Relaxed surfaces of InN (F-43m)

Miller indices refer to the conventional cell with roughly a = 5.0 Å. A slab's termination, or an adsorbate's site, needn't be the most stable one. Unless it was free, the lattice is the bulk crystal's, which may come from another functional.

A (110) slab (9 In and 9 N atoms), relaxed in r2SCAN:
18
Lattice="3.5348 0 0 0 4.9989 0 0 0 28.4791" pbc="T T F"
N 1.767 1.229 7.136
In 0 0.194 7.361
In 1.767 2.488 8.894
N 0 3.714 8.93
N 1.767 1.23 10.696
In 0 4.978 10.72
In 1.767 2.47 12.467
N 0 3.72 12.474
N 1.767 1.224 14.24
In 0 4.974 14.24
In 1.767 2.47 16.012
N 0 3.72 16.005
N 1.767 1.23 17.783
In 0 4.978 17.759
N 0 3.714 19.549
In 1.767 2.488 19.585
In 0 0.194 21.118
N 1.767 1.229 21.343

A (331) slab (14 In and 14 N atoms), relaxed in r2SCAN with the first 12 atoms held:
28
Lattice="3.5348 0 0 1.7674 7.7039 0 0 0 29.5356" pbc="T T F"
N 3.535 4.866 11.757
In 1.767 3.649 12.044
N 0 0 12.904
In 3.535 6.487 13.191
N 1.767 2.838 14.051
In 3.535 1.622 14.338
N 3.535 5.677 15.198
In 1.767 4.46 15.485
N 3.535 0.811 16.345
In 3.535 7.298 16.631
N 1.767 3.649 17.492
In 3.535 2.433 17.778
N 1.767 1.14 7.184
In 3.535 0.217 7.624
N 3.535 3.988 8.438
In 1.767 2.874 8.487
N 1.767 6.864 9.498
In 3.535 5.644 9.712
N 1.767 2.029 10.62
In 3.535 0.836 10.888
N 3.535 6.496 18.682
In 1.767 5.284 18.89
N 3.535 1.624 19.823
In 1.767 0.419 20.121
In 3.535 3.291 21.112
N 1.767 4.463 21.051
In 1.767 6.313 22.195
N 3.535 7.376 22.158

A (111) slab (5 In and 5 N atoms), relaxed in r2SCAN with the first 2 atoms held:
10
Lattice="3.5348 0 0 -1.7674 3.0612 0 0 0 26.6061" pbc="T T F"
N 0 2.041 12.942
In 1.767 1.02 13.664
N 1.767 1.02 7.424
In 0 0 7.832
N 0 0 10.098
In 0 2.041 10.735
N 1.767 1.02 15.879
In 0 0 16.542
N 0 0 18.79
In 0 2.041 19.45
